Relaxed point defects in CdAlAsSe (Pmn21)

Each is one defect in a periodic cell, named by the atoms that it adds and removes. Nearby atoms may have rearranged, and its site needn't be the most stable one. Unless it was free, the lattice is the bulk crystal's, which may come from another functional.

One interstitial As atom (Al12As13Cd12Se12, charge +3), relaxed in r2SCAN:
49
Lattice="0 8.3568 -5.9284 0 8.3568 5.9284 12.3073 0 0" pbc="T T T"
Se 10.245 9.495 -4.225
Se 6.073 9.448 -4.137
Se 2.098 9.458 -4.129
Al 2.06 11.574 -2.972
Al 6.114 11.563 -2.974
Cd 6.088 7.049 -2.917
Cd 10.245 6.965 -2.879
Cd 2.092 7.053 -2.921
Al 10.239 11.565 -2.844
As 4.079 3.284 -1.577
As 8.166 3.301 -1.62
As 12.306 3.311 -1.618
As 0.015 11.664 -1.624
As 4.088 11.671 -1.612
As 8.154 11.653 -1.622
Se 0 7.294 -1.265
Se 8.178 7.289 -1.264
Se 4.09 7.261 -1.202
As 10.227 3.116 -0.087
Cd 0.227 1.127 0.025
Cd 7.95 1.104 0.026
Cd 4.082 1.257 0.033
Al 4.084 5.173 -0.029
Al 0.089 5.277 -0.015
Al 8.079 5.274 -0.014
Cd 0.033 9.661 0.008
Cd 4.093 9.657 0.012
Cd 8.133 9.653 0.015
Al 0.005 13.484 -0.012
Al 4.08 13.509 -0.02
Al 8.155 13.476 -0.011
As 6.101 5.042 1.347
As 2.066 5.055 1.349
As 2.033 13.429 1.348
As 10.234 13.446 1.288
As 10.239 5.141 1.376
As 6.127 13.425 1.351
Se 6.135 9.449 1.742
Se 2.037 9.457 1.729
Se 10.24 9.468 1.662
Al 10.239 11.569 2.81
Al 2.168 11.548 2.857
Al 5.99 11.545 2.861
Cd 2.111 7.075 2.96
Cd 6.031 7.058 2.96
Cd 10.234 7.32 3.168
Se 0.043 7.203 4.665
Se 8.111 7.188 4.655
Se 4.076 7.252 4.724

One interstitial As atom (Al12As13Cd12Se12, charge -1), relaxed in r2SCAN:
49
Lattice="0 8.3568 -5.9284 0 8.3568 5.9284 12.3073 0 0" pbc="T T T"
Se 2.068 9.561 -4.27
Se 6.138 9.567 -4.27
Se 10.256 9.24 -4.124
Cd 2.108 7.141 -3.092
Cd 6.098 7.145 -3.094
Al 2.043 11.623 -3.016
Al 6.162 11.627 -3.018
Cd 10.265 6.938 -2.86
Al 10.256 11.335 -2.824
As 0.051 3.409 -1.714
As 4.102 3.372 -1.677
As 8.155 3.417 -1.716
As 4.103 11.694 -1.682
As 0.028 11.657 -1.59
As 8.176 11.663 -1.591
Se 0.136 7.292 -1.383
Se 8.075 7.299 -1.396
Se 4.104 7.284 -1.298
Cd 4.103 1.356 -0.062
Al 4.106 13.555 -0.106
Al 4.101 5.209 -0.044
Al 12.222 5.249 0.002
Al 8.283 5.259 -0.005
Cd 8.216 9.595 0.018
Cd 12.293 9.591 0.022
Cd 4.103 9.662 -0.048
Al 0.022 13.53 -0.013
Al 8.19 13.534 -0.011
Cd 8.274 1.522 0.075
Cd 12.237 1.513 0.075
As 10.259 3.923 0.957
As 10.25 6.413 1.079
As 2.021 5.117 1.313
As 6.182 5.121 1.308
As 2.101 13.438 1.269
As 6.11 13.439 1.27
As 10.26 13.428 1.29
Se 2.078 9.489 1.689
Se 6.129 9.489 1.69
Se 10.255 9.555 1.752
Al 2.074 11.604 2.869
Al 6.132 11.606 2.869
Al 10.259 11.638 2.921
Cd 2.027 7.113 2.969
Cd 6.216 7.114 2.967
Cd 10.274 7.222 3.457
Se 4.117 7.301 4.637
Se 0.145 7.345 4.861
Se 8.088 7.35 4.861

One interstitial As atom (Al12As13Cd12Se12, charge -3), loosely relaxed in r2SCAN:
49
Lattice="0 8.3568 -5.9284 0 8.3568 5.9284 12.3073 0 0" pbc="T T T"
Se 6.078 9.598 -4.363
Se 1.944 9.449 -4.284
Se 10.267 9.276 -4.168
Cd 5.666 7.127 -3.398
Al 1.997 11.499 -2.981
Al 6.138 11.617 -3.026
Cd 9.984 6.987 -2.864
Cd 1.797 7.086 -2.891
Al 10.337 11.323 -2.862
Se 7.628 7.168 -1.794
As 4.066 11.604 -1.679
As 4.117 3.359 -1.608
As 0.162 3.485 -1.554
As 8.225 3.474 -1.574
As 8.206 11.623 -1.633
As 0.033 11.471 -1.464
Se 3.931 7.255 -1.267
Se 12.118 7.248 -1.143
Cd 3.99 1.232 -0.101
Cd 12.152 1.32 -0.13
Al 8.168 5.424 -0.059
Al 4.06 13.518 -0.14
Cd 8.288 1.394 -0.007
Al 4.069 5.189 0.022
Cd 4.127 9.636 0.027
Cd 8.323 9.568 -0.034
Al 0.007 13.449 0
Al 8.187 13.479 -0.017
Al 0.023 5.178 0.146
Cd 12.069 9.568 0.352
As 9.324 7.378 0.805
As 6.06 13.317 1.209
As 10.322 4.496 1.303
As 6.11 5.105 1.332
As 10.255 13.429 1.326
As 2.067 13.46 1.321
As 2.069 5.102 1.459
Se 6.15 9.615 1.729
Se 2.106 9.489 1.766
Cd 7.139 7.24 2.448
Se 10.525 9.642 2.432
Al 2.115 11.615 2.93
Cd 10.371 6.552 3.041
Al 6.184 11.651 2.98
Cd 2.236 7.126 3.088
Al 10.358 11.804 3.109
Se 4.359 7.231 4.61
Se 0.078 7.16 4.684
Se 8.343 7.244 4.836

One interstitial As atom (Al12As13Cd12Se12, charge +2, atomic moments summing to 0.5 μB), loosely relaxed in r2SCAN:
49
Lattice="0 8.3568 -5.9284 0 8.3568 5.9284 12.3073 0 0" pbc="T T T"
Se 6.128 9.531 -4.251
Se 10.376 9.187 -4.218
Se 2.086 9.401 -4.209
Cd 5.943 7.123 -3.085
Al 2.09 11.486 -3.031
Al 6.055 11.609 -3.043
Cd 10.319 6.87 -2.898
Cd 2 7.028 -2.939
Al 10.45 10.944 -2.613
As 4.085 3.31 -1.653
As 12.275 3.234 -1.638
As 8.185 3.355 -1.634
As 4.082 11.657 -1.632
As 8.17 11.714 -1.599
Se 8.091 7.378 -1.507
As 0.136 11.569 -1.534
Se 12.287 7.2 -1.183
Se 4.04 7.254 -1.245
Al 8.038 5.384 -0.23
Al 0.017 5.071 -0.054
Al 4.015 5.152 -0.064
Cd 0.11 1.213 -0.023
Cd 4.083 1.297 -0.033
Cd 8.215 1.302 0.021
Cd 8.203 9.52 0.034
Cd 4.093 9.635 -0.005
Al 0.006 13.483 0.003
Al 4.071 13.507 -0.04
Al 8.201 13.621 0.023
Cd 0.104 9.545 0.125
As 10.149 5.504 1.149
As 2.006 5.001 1.346
As 6.077 5.175 1.298
As 10.252 13.343 1.296
As 2.04 13.388 1.341
As 6.127 13.41 1.296
Se 6.159 9.51 1.689
Se 10.251 9.486 1.695
As 8.787 3.642 1.829
Se 2.124 9.422 1.782
Al 2.04 11.543 2.941
Al 6.133 11.588 2.928
Al 10.228 11.552 2.939
Cd 2.064 7.014 2.973
Cd 6.076 7.154 2.978
Cd 10.229 7.221 3.112
Se 0.018 7.18 4.679
Se 4.07 7.245 4.701
Se 8.139 7.299 4.693

One interstitial As atom (Al12As13Cd12Se12, charge -2, atomic moments summing to 0.5 μB), relaxed in r2SCAN:
49
Lattice="0 8.3568 -5.9284 0 8.3568 5.9284 12.3073 0 0" pbc="T T T"
Se 1.984 9.436 -4.264
Se 6.078 9.579 -4.295
Se 10.253 9.291 -4.2
Cd 5.745 7.125 -3.268
Al 6.097 11.657 -3.054
Cd 10.093 6.929 -2.959
Al 1.997 11.506 -2.999
Cd 1.852 7.06 -2.93
Al 10.284 11.345 -2.939
Se 7.807 7.142 -1.712
As 4.052 11.645 -1.683
As 8.166 11.717 -1.713
As 4.094 3.34 -1.581
As 0.092 3.422 -1.557
As 8.2 3.427 -1.559
As 12.297 11.489 -1.54
Se 3.949 7.27 -1.264
Se 12.151 7.232 -1.204
Cd 8.107 9.666 -0.185
Cd 4.027 1.2 -0.089
Cd 12.218 1.281 -0.08
Al 4.054 13.531 -0.114
Cd 8.227 1.369 0.019
Al 4.07 5.197 0.008
Al 8.234 5.397 0.002
Cd 4.088 9.67 0
Al 0.006 13.393 0.014
Al 8.155 13.483 -0.006
Al 0.034 5.182 0.089
Cd 12.144 9.558 0.228
As 9.299 7.696 0.858
As 10.316 4.703 1.348
As 6.126 5.139 1.306
As 10.229 13.291 1.312
As 2.056 13.399 1.339
As 6.058 13.357 1.256
As 2.062 5.097 1.43
Se 2.115 9.461 1.748
Se 6.091 9.648 1.714
Cd 7.09 7.29 2.447
Se 10.808 9.455 2.491
Al 2.088 11.562 2.954
Al 6.146 11.656 2.998
Cd 2.215 7.107 3.086
Al 10.284 11.642 3.094
Cd 10.343 6.626 3.154
Se 4.349 7.22 4.602
Se 0.107 7.124 4.762
Se 8.299 7.25 4.844

One interstitial Cd atom (Al12As12Cd13Se12, charge +1, atomic moments summing to 0.5 μB), loosely relaxed in r2SCAN:
49
Lattice="0 8.3568 -5.9284 0 8.3568 5.9284 12.3073 0 0" pbc="T T T"
Se 10.282 9.448 -4.181
Se 2.05 9.483 -4.203
Se 6.129 9.454 -4.187
Cd 10.27 7.046 -2.958
Cd 2.054 7.085 -2.981
Cd 6.139 7.055 -2.96
Al 6.094 11.522 -2.983
Al 10.313 11.513 -2.978
Al 2.05 11.573 -3.006
As 0.021 3.276 -1.664
As 4.073 3.275 -1.67
As 8.2 3.281 -1.658
As 8.204 11.566 -1.572
As 0.024 11.673 -1.628
As 4.077 11.677 -1.63
Se 8.205 7.218 -1.27
Se 0.011 7.25 -1.271
Se 4.092 7.253 -1.269
Al 0.097 5.147 -0.115
Al 3.998 5.145 -0.12
Al 8.198 5.126 -0.088
Cd 0.005 1.321 0.034
Cd 4.093 1.326 0.034
Cd 0.025 9.636 -0.024
Cd 4.072 9.641 -0.024
Al 0.016 13.501 -0.014
Al 4.086 13.504 -0.015
Cd 8.209 1.405 0.122
Cd 8.211 9.496 0.091
Al 8.205 13.512 0.06
As 6.05 5.029 1.267
As 10.347 5.016 1.266
As 2.046 5.073 1.33
As 2.05 13.41 1.339
As 6.131 13.4 1.337
As 10.277 13.393 1.337
Se 2.049 9.438 1.689
Se 6.117 9.484 1.701
Se 10.295 9.479 1.71
Cd 8.2 5.472 2.883
Al 2.047 11.531 2.892
Al 6.135 11.566 2.942
Al 10.269 11.564 2.947
Cd 2.053 7.081 2.969
Cd 5.968 7.19 2.998
Cd 10.461 7.173 2.984
Se 0.064 7.26 4.744
Se 4.044 7.265 4.743
Se 8.222 7.349 4.866

One interstitial Al atom (Al13As12Cd12Se12, charge +3), relaxed in r2SCAN:
49
Lattice="0 8.3568 -5.9284 0 8.3568 5.9284 12.3073 0 0" pbc="T T T"
Se 10.23 9.64 -4.366
Se 2.084 9.453 -4.135
Se 6.082 9.453 -4.14
Al 2.051 11.574 -2.973
Al 6.116 11.572 -2.974
Cd 10.243 6.933 -2.87
Cd 2.093 7.048 -2.922
Cd 6.085 7.051 -2.926
Al 10.235 11.635 -2.878
As 4.083 3.268 -1.578
As 8.248 3.326 -1.58
As 12.222 3.321 -1.575
As 0.001 11.667 -1.63
As 4.083 11.661 -1.61
As 8.163 11.665 -1.627
Se 8.182 7.312 -1.278
Se 12.301 7.312 -1.276
Se 4.09 7.256 -1.203
Al 10.234 3.1 -0.058
Cd 0.247 1.119 -0.011
Cd 7.903 1.122 -0.031
Cd 4.079 1.247 0.042
Al 4.083 5.163 -0.032
Al 0.065 5.292 -0.009
Al 8.101 5.295 -0.009
Cd 0.024 9.675 0.019
Cd 4.087 9.65 0.027
Cd 8.154 9.673 0.023
Al 0.016 13.486 -0.013
Al 4.082 13.473 0.018
Al 8.149 13.485 -0.011
As 2.057 5.048 1.337
As 6.108 5.047 1.337
As 10.236 5.136 1.335
As 10.236 13.453 1.274
As 2.019 13.396 1.383
As 6.143 13.397 1.381
Se 2.028 9.44 1.746
Se 6.146 9.44 1.745
Se 10.243 9.475 1.685
Al 10.238 11.585 2.81
Al 2.12 11.513 2.913
Al 6.048 11.515 2.912
Cd 2.135 7.05 2.971
Cd 6.027 7.05 2.969
Cd 10.237 7.255 3.118
Se 0.044 7.195 4.648
Se 8.122 7.192 4.645
Se 4.083 7.222 4.757

Se in place of one Al atom (Al11As12Cd12Se13, charge +1), relaxed in r2SCAN:
48
Lattice="0 8.3568 -5.9284 0 8.3568 5.9284 12.3073 0 0" pbc="T T T"
Se 6.155 9.449 -4.204
Se 2.124 9.468 -4.238
Se 10.188 9.468 -4.24
Cd 2.069 7.094 -2.974
Cd 10.213 7.09 -2.984
Al 6.155 11.535 -2.989
Cd 6.147 7.071 -2.928
Al 2.062 11.473 -2.925
Al 10.253 11.474 -2.93
As 12.303 3.125 -1.597
As 4.125 3.296 -1.643
As 8.173 3.294 -1.644
As 4.12 11.646 -1.612
As 8.193 11.648 -1.619
As 0.004 11.7 -1.636
Se 12.291 7.571 -1.458
Se 4.087 7.246 -1.228
Se 8.207 7.25 -1.227
Al 4.148 5.145 -0.067
Al 8.16 5.146 -0.073
Cd 4.154 1.269 -0.026
Cd 8.156 1.268 -0.025
Se 0.001 5.12 -0.029
Cd 4.096 9.632 0.04
Cd 8.215 9.637 0.038
Cd 0.001 9.735 0.036
Al 0 13.514 -0.01
Al 4.104 13.507 -0.019
Al 8.203 13.506 -0.025
Cd 0.002 1.164 0.134
As 2.049 13.422 1.337
As 6.155 13.439 1.325
As 10.254 13.417 1.334
As 2.143 4.992 1.421
As 6.155 5.049 1.355
As 10.165 4.996 1.411
Se 6.157 9.465 1.722
Se 2.03 9.484 1.751
Se 10.279 9.486 1.75
Al 2.092 11.589 2.943
Al 6.149 11.577 2.899
Al 10.209 11.589 2.944
Cd 2.038 7.1 2.987
Cd 6.158 7.077 2.981
Cd 10.279 7.101 2.983
Se 0.003 7.234 4.69
Se 4.098 7.23 4.669
Se 8.219 7.232 4.666

As in place of one Cd atom (Al12As13Cd11Se12, charge +3), loosely relaxed in r2SCAN:
48
Lattice="0 8.3568 -5.9284 0 8.3568 5.9284 12.3073 0 0" pbc="T T T"
Se 1.894 9.52 -4.335
Se 10.361 9.533 -4.323
Se 6.144 9.445 -4.191
Cd 6.151 7.01 -3.021
Al 6.149 11.577 -3.03
Al 2.014 11.693 -2.987
Al 10.277 11.698 -2.988
Cd 2.048 7.006 -2.908
Cd 10.244 7.044 -2.916
As 4.078 11.585 -1.678
As 8.212 11.585 -1.668
As 4.128 3.298 -1.6
As 8.185 3.305 -1.603
As 12.299 11.772 -1.619
As 0.005 3.219 -1.545
Se 4.121 7.259 -1.303
Se 8.178 7.265 -1.298
Se 12.301 7.254 -1.257
Cd 8.091 1.252 -0.05
Cd 4.181 1.251 -0.035
Al 4.131 5.194 -0.046
Al 8.184 5.196 -0.041
Cd 4.148 9.601 0.008
Cd 8.149 9.603 0.021
Cd 12.302 9.684 -0.008
Al 4.094 13.43 -0.03
Al 8.222 13.436 -0.019
As 12.291 1.221 0.089
Al 12.305 5.222 0.06
Al 0.001 13.513 0.107
As 2.07 5.134 1.324
As 6.152 5.089 1.33
As 10.236 5.142 1.329
As 6.152 13.328 1.293
As 2.052 13.366 1.391
As 10.261 13.382 1.399
Se 2.047 9.456 1.677
Se 10.256 9.464 1.683
Se 6.146 9.419 1.758
Al 6.162 11.522 2.934
Cd 6.165 7.049 3.029
Cd 2.159 7.142 2.97
Cd 10.191 7.15 2.983
Al 2.139 11.472 2.955
Al 10.185 11.48 2.962
Se 4.098 7.196 4.745
Se 8.232 7.197 4.742
Se 0.025 7.403 4.786

As in place of one Cd atom (Al12As13Cd11Se12, charge +2, atomic moments summing to 0.6 μB), relaxed in r2SCAN:
48
Lattice="0 8.3568 -5.9284 0 8.3568 5.9284 12.3073 0 0" pbc="T T T"
Se 1.938 9.524 -4.303
Se 10.35 9.526 -4.298
Se 6.15 9.459 -4.197
Cd 6.155 7.04 -2.986
Al 6.151 11.582 -3.02
Al 2.029 11.663 -2.982
Al 10.271 11.664 -2.982
Cd 2.048 7.038 -2.935
Cd 10.257 7.045 -2.936
As 4.092 11.616 -1.66
As 8.206 11.614 -1.656
As 4.122 3.308 -1.61
As 8.185 3.309 -1.611
As 12.304 11.689 -1.624
As -0.001 3.264 -1.54
Se -0.001 7.243 -1.257
Se 4.107 7.267 -1.285
Se 8.2 7.268 -1.282
Cd 4.164 1.267 -0.028
Cd 8.131 1.265 -0.034
Al 4.12 5.189 -0.04
Al 8.187 5.187 -0.038
Cd 4.129 9.624 0.018
Cd 8.174 9.624 0.023
Cd 12.305 9.64 0.01
Al 4.094 13.455 -0.02
Al 8.212 13.457 -0.017
As 12.3 1.191 0.063
Al 12.306 5.208 0.051
Al -0.001 13.471 0.051
As 2.068 5.115 1.329
As 6.152 5.093 1.329
As 10.236 5.114 1.329
As 6.151 13.371 1.314
As 2.043 13.38 1.374
As 10.262 13.383 1.375
Se 6.15 9.443 1.744
Se 2.048 9.465 1.709
Se 10.258 9.465 1.71
Al 6.155 11.545 2.932
Cd 2.131 7.12 2.974
Cd 6.154 7.067 3.016
Cd 10.186 7.119 2.976
Al 2.105 11.51 2.966
Al 10.205 11.51 2.967
Se 0.006 7.234 4.695
Se 4.098 7.215 4.734
Se 8.213 7.215 4.731

Cd in place of one Se atom (Al12As12Cd13Se11, charge +4), relaxed in r2SCAN:
48
Lattice="0 8.3568 -5.9284 0 8.3568 5.9284 12.3073 0 0" pbc="T T T"
Se 2.089 9.444 -4.189
Se 6.114 9.435 -4.209
Se 10.198 9.42 -4.199
Cd 6.128 7.046 -2.978
Al 6.141 11.531 -3.021
Al 2.151 11.555 -2.998
Al 10.25 11.639 -2.963
Cd 2.086 7.069 -2.915
Cd 10.204 6.99 -2.701
As 0.073 3.389 -1.66
As 8.186 3.352 -1.681
As 8.201 11.588 -1.681
As 0.036 11.663 -1.723
As 4.162 3.302 -1.647
As 4.139 11.621 -1.63
Se 4.121 7.241 -1.252
Se 0.037 7.29 -1.249
Se 8.124 7.257 -1.201
Al 4.146 5.15 -0.067
Al 8.13 13.405 -0.093
Al 4.119 13.478 -0.084
Cd 4.102 1.321 -0.001
Cd 8.054 1.44 0.033
Al 0.063 5.232 -0.03
Al 8.178 5.155 -0.042
Cd 0.067 9.639 -0.032
Cd 4.138 9.607 -0.001
Cd 8.206 9.643 0.028
Cd 10.597 15.682 0.118
Al 0.061 13.003 0.217
Cd 0.076 1.754 0.282
As 10.283 4.992 1.238
As 2.091 5.02 1.301
As 6.169 5.033 1.334
As 2.103 13.437 1.346
As 6.141 13.41 1.296
As 10.207 13.376 1.351
Se 6.184 9.444 1.713
Se 2.061 9.495 1.705
Se 10.322 9.536 1.688
Cd 9.887 7.116 2.562
Cd 2.445 7.105 2.716
Cd 6.042 7.08 2.899
Al 6.153 11.545 2.875
Al 2.148 11.556 2.947
Al 10.292 11.464 3.106
Se 4.105 7.264 4.715
Se 8.298 7.261 4.698

Cd in place of one Se atom (Al12As12Cd13Se11, charge -2), loosely relaxed in r2SCAN:
48
Lattice="0 8.3568 -5.9284 0 8.3568 5.9284 12.3073 0 0" pbc="T T T"
Se 2.013 9.431 -4.236
Se 6.184 9.472 -4.23
Se 10.104 9.622 -4.01
Cd 1.993 7.042 -2.988
Cd 10.312 7.137 -2.995
Al 2.049 11.494 -3.007
Al 6.116 11.576 -3.003
Cd 6.122 7.113 -2.91
Al 10.201 11.704 -2.881
As 8.211 3.305 -1.658
As 12.298 3.4 -1.722
As 4.146 3.223 -1.57
As 0.016 11.524 -1.614
As 4.089 11.605 -1.601
As 8.118 11.762 -1.598
Se 8.218 7.226 -1.254
Se 0.001 7.244 -1.202
Se 4.052 7.217 -1.23
Cd 11.812 15.793 -0.635
Cd 8.293 1.226 -0.052
Cd 8.092 9.66 -0.086
Al 0.317 13.418 -0.093
Cd 4.096 1.139 0.014
Al 4.074 5.113 -0.003
Al 8.181 5.126 -0.015
Al 12.284 5.115 -0.02
Al 4.147 13.502 -0.023
Al 8.237 13.616 -0.017
Cd 12.09 1.549 0.097
Cd 0.074 9.603 0.113
Cd 3.978 9.61 0.097
As 10.354 13.508 1.243
As 2.027 4.986 1.33
As 6.122 5.092 1.349
As 10.213 5.092 1.33
As 2.203 13.278 1.443
As 6.19 13.468 1.352
Se 10.15 9.642 1.569
Se 6.12 9.465 1.715
Se 2.032 9.298 1.879
Cd 10.814 7.3 2.716
Al 6.158 11.568 2.927
Al 10.248 11.668 2.862
Al 2.108 11.429 2.995
Cd 6.095 7.085 3.076
Cd 1.246 6.611 3.302
Se 8.333 7.255 4.546
Se 3.898 7.166 4.615

Cd in place of one Se atom (Al12As12Cd13Se11, charge -4), loosely relaxed in r2SCAN:
48
Lattice="0 8.3568 -5.9284 0 8.3568 5.9284 12.3073 0 0" pbc="T T T"
Se 6.147 9.486 -4.165
Se 10.244 9.536 -4.147
Se 2.094 9.569 -4.146
Cd 1.966 7.113 -3.056
Cd 10.333 7.077 -3.058
Al 2.068 11.625 -2.968
Al 6.152 11.619 -3.008
Al 10.242 11.605 -2.971
Cd 6.174 7.087 -2.911
As 12.295 3.513 -1.819
As 4.133 3.224 -1.635
As 8.142 3.218 -1.609
As 12.299 11.55 -1.625
As 4.127 11.732 -1.626
As 8.178 11.708 -1.626
Se 4.058 7.201 -1.284
Se 8.259 7.215 -1.252
Se 12.305 7.289 -1.211
Cd 0.01 1.56 -0.117
Al 4.103 5.09 -0.054
Al 12.306 5.137 -0.069
Cd 4.123 9.651 -0.057
Cd 4.092 1.166 -0.001
Cd 8.231 1.159 0.03
Al 8.21 5.1 -0.047
Cd 8.266 9.664 0.01
Al 12.236 13.414 -0.043
Al 4.083 13.571 -0.02
Al 8.201 13.568 -0.04
Cd 12.282 9.641 0.121
As 2.059 5.03 1.269
As 10.251 5.005 1.264
As 6.151 5.101 1.31
As 2.061 13.369 1.341
As 6.142 13.451 1.332
As 10.176 13.305 1.366
Se 6.163 9.442 1.678
Se 2.127 9.489 1.67
Se 10.222 9.382 1.776
Cd 1.474 7.054 2.95
Al 6.15 11.535 2.888
Al 10.175 11.49 2.94
Al 2.107 11.551 2.908
Cd 10.867 6.85 3.102
Cd 6.137 7.067 3.129
Se 3.906 7.215 4.594
Se 8.371 7.228 4.588
Cd 0.089 7.438 5.263

Cd in place of one Se atom (Al12As12Cd13Se11, charge +3, atomic moments summing to 0.5 μB), relaxed in r2SCAN:
48
Lattice="0 8.3568 -5.9284 0 8.3568 5.9284 12.3073 0 0" pbc="T T T"
Se 10.219 9.411 -4.227
Se 2.074 9.452 -4.189
Se 6.125 9.457 -4.199
Cd 6.134 7.066 -2.953
Al 2.111 11.557 -2.987
Al 6.143 11.551 -3
Al 10.24 11.56 -2.987
Cd 2.063 7.079 -2.91
Cd 10.205 7.053 -2.822
As 0.034 3.354 -1.654
As 0.01 11.636 -1.693
As 8.198 11.61 -1.655
As 4.13 3.313 -1.634
As 8.183 3.334 -1.648
As 4.118 11.634 -1.623
Se 0.001 7.259 -1.245
Se 4.105 7.251 -1.238
Se 8.157 7.257 -1.214
Cd 10.999 15.653 -0.297
Al 8.153 13.431 -0.051
Al 4.109 13.485 -0.057
Cd 4.104 1.324 0.016
Cd 8.108 1.374 0.036
Al 0.026 5.194 -0.02
Al 4.132 5.16 -0.043
Al 8.178 5.165 -0.029
Cd 0.029 9.616 -0.015
Cd 4.128 9.622 0.016
Cd 8.178 9.635 0.028
Cd 0.079 1.547 0.144
Al 0.031 13.144 0.149
As 2.066 5.028 1.314
As 10.264 4.996 1.284
As 2.08 13.443 1.35
As 6.135 13.419 1.323
As 6.157 5.059 1.353
As 10.202 13.413 1.366
Se 2.044 9.5 1.712
Se 6.163 9.452 1.74
Se 10.286 9.518 1.702
Cd 2.401 7.111 2.748
Cd 10.009 7.106 2.691
Al 6.148 11.555 2.911
Cd 6.115 7.084 2.972
Al 10.264 11.518 3.034
Al 2.106 11.57 2.953
Se 4.091 7.267 4.725
Se 8.271 7.252 4.741

Cd in place of one Se atom (Al12As12Cd13Se11, charge -3, atomic moments summing to 0.4 μB), loosely relaxed in r2SCAN:
48
Lattice="0 8.3568 -5.9284 0 8.3568 5.9284 12.3073 0 0" pbc="T T T"
Se 6.146 9.466 -4.205
Se 10.285 9.496 -4.204
Se 2.112 9.571 -4.115
Cd 1.966 7.117 -3.028
Cd 10.332 7.075 -3.037
Al 10.237 11.547 -2.991
Al 6.153 11.588 -3.016
Cd 6.169 7.089 -2.915
Al 2.071 11.634 -2.945
As 12.294 3.513 -1.796
As 8.134 3.22 -1.595
As 4.117 3.25 -1.619
As 12.287 11.543 -1.632
As 4.139 11.72 -1.62
As 8.177 11.659 -1.629
Se 4.065 7.21 -1.273
Se 8.252 7.213 -1.253
Se 12.3 7.279 -1.197
Cd 0.094 15.744 -0.661
Cd 0.129 1.527 -0.143
Cd 4.142 9.644 -0.055
Cd 8.242 1.149 0.019
Cd 4.057 1.176 -0.011
Al 0 5.137 -0.036
Al 4.099 5.112 -0.026
Al 8.204 5.106 -0.034
Cd 8.248 9.636 0.021
Al 12.199 13.369 -0.007
Al 8.189 13.535 -0.045
Al 4.078 13.575 -0.032
Cd 12.268 9.635 0.104
As 10.241 4.987 1.286
As 2.062 5.062 1.311
As 6.154 5.098 1.329
As 2.052 13.403 1.328
As 6.131 13.457 1.327
As 10.149 13.307 1.387
Se 2.124 9.543 1.648
Se 6.158 9.45 1.701
Se 10.217 9.401 1.776
Cd 1.45 7.167 2.872
Al 2.096 11.594 2.912
Al 6.135 11.553 2.906
Cd 10.895 6.897 3.016
Al 10.171 11.497 2.962
Cd 6.152 7.071 3.105
Se 3.909 7.225 4.567
Se 8.392 7.199 4.579

Cd in place of one As atom (Al12As11Cd13Se12, charge +5), relaxed in r2SCAN:
48
Lattice="0 8.3568 -5.9284 0 8.3568 5.9284 12.3073 0 0" pbc="T T T"
Se 2.012 9.404 -4.199
Se 10.269 9.397 -4.213
Se 6.14 9.449 -4.145
Al 9.682 11.474 -3.353
Al 2.605 11.481 -3.344
Cd 6.154 7.043 -2.987
Al 6.146 11.53 -2.961
Cd 2.197 7.018 -2.898
Cd 10.112 7.015 -2.901
As 0.002 3.223 -1.708
As 4.111 3.269 -1.592
As 8.197 3.271 -1.593
As 4.136 11.662 -1.563
As 8.155 11.659 -1.565
Se 0 7.187 -1.364
Se 4.151 7.24 -1.204
Se 8.158 7.239 -1.209
Al 12.306 5.09 -0.203
Al 4.276 5.148 -0.094
Al 8.046 5.149 -0.088
Cd 4.15 1.274 0.044
Cd 8.125 1.272 0.039
Cd 4.216 9.603 -0.01
Cd 8.105 9.599 -0.013
Al 8.153 13.55 -0.014
Al 4.152 13.552 -0.014
Cd 12.295 1.399 0.06
Cd 0.003 9.004 0.465
Al 0.002 13.946 0.512
As 2.038 5.115 1.29
As 10.274 5.114 1.3
As 6.155 5.053 1.419
As 2.125 13.374 1.361
As 6.153 13.368 1.357
As 10.184 13.372 1.355
Se 2.173 9.497 1.705
Se 10.143 9.498 1.708
Se 6.16 9.463 1.752
Cd 0.013 5.09 3.014
Cd 6.156 7.116 2.972
Cd 2.34 7.209 2.991
Cd 9.982 7.211 3.001
Al 6.155 11.54 2.962
Al 2.092 11.55 2.981
Al 10.219 11.553 2.982
Se 0.007 7.175 4.657
Se 4.187 7.274 4.757
Se 8.123 7.269 4.755

Cd in place of one As atom (Al12As11Cd13Se12, charge -3), relaxed in r2SCAN:
48
Lattice="0 8.3568 -5.9284 0 8.3568 5.9284 12.3073 0 0" pbc="T T T"
Se 2.163 9.405 -4.302
Se 10.154 9.419 -4.279
Se 6.149 9.501 -4.278
Cd 6.149 7.131 -3.017
Al 2.087 11.506 -2.998
Al 10.222 11.527 -2.989
Al 6.147 11.57 -2.986
Cd 2.027 7.089 -2.901
Cd 10.265 7.088 -2.902
As 0.001 3.313 -1.651
As 4.113 3.331 -1.651
As 8.153 11.644 -1.657
Cd 0.005 11.691 -1.738
As 8.197 3.326 -1.644
As 4.151 11.64 -1.648
Se 4.151 7.315 -1.256
Se 8.146 7.31 -1.25
Se 12.302 7.249 -1.179
Cd 4.11 1.237 -0.108
Cd 8.208 1.243 -0.084
Al 4.111 5.207 -0.072
Al 8.201 5.204 -0.068
Al 12.305 13.496 -0.065
Al -0.001 5.144 -0.04
Cd 8.291 9.685 0.046
Al 4.085 13.458 -0.013
Al 8.216 13.462 -0.019
Cd 12.305 1.389 0.108
Cd 4.031 9.682 0.058
Cd 0.024 9.835 0.112
As 2.097 5.016 1.264
As 6.154 5.046 1.291
As 10.212 5.033 1.273
As 6.151 13.416 1.331
As 2.053 13.441 1.375
As 10.245 13.44 1.372
Se 6.164 9.482 1.72
Se 2.133 9.376 1.891
Se 10.192 9.392 1.874
Cd 6.154 7.051 2.932
Al 2.058 11.555 2.925
Al 6.156 11.575 2.934
Al 10.251 11.56 2.928
Cd 1.951 6.896 3.058
Cd 10.342 6.929 3.051
Se 4.119 7.162 4.65
Se 8.186 7.173 4.656
Se 12.303 7.38 4.799
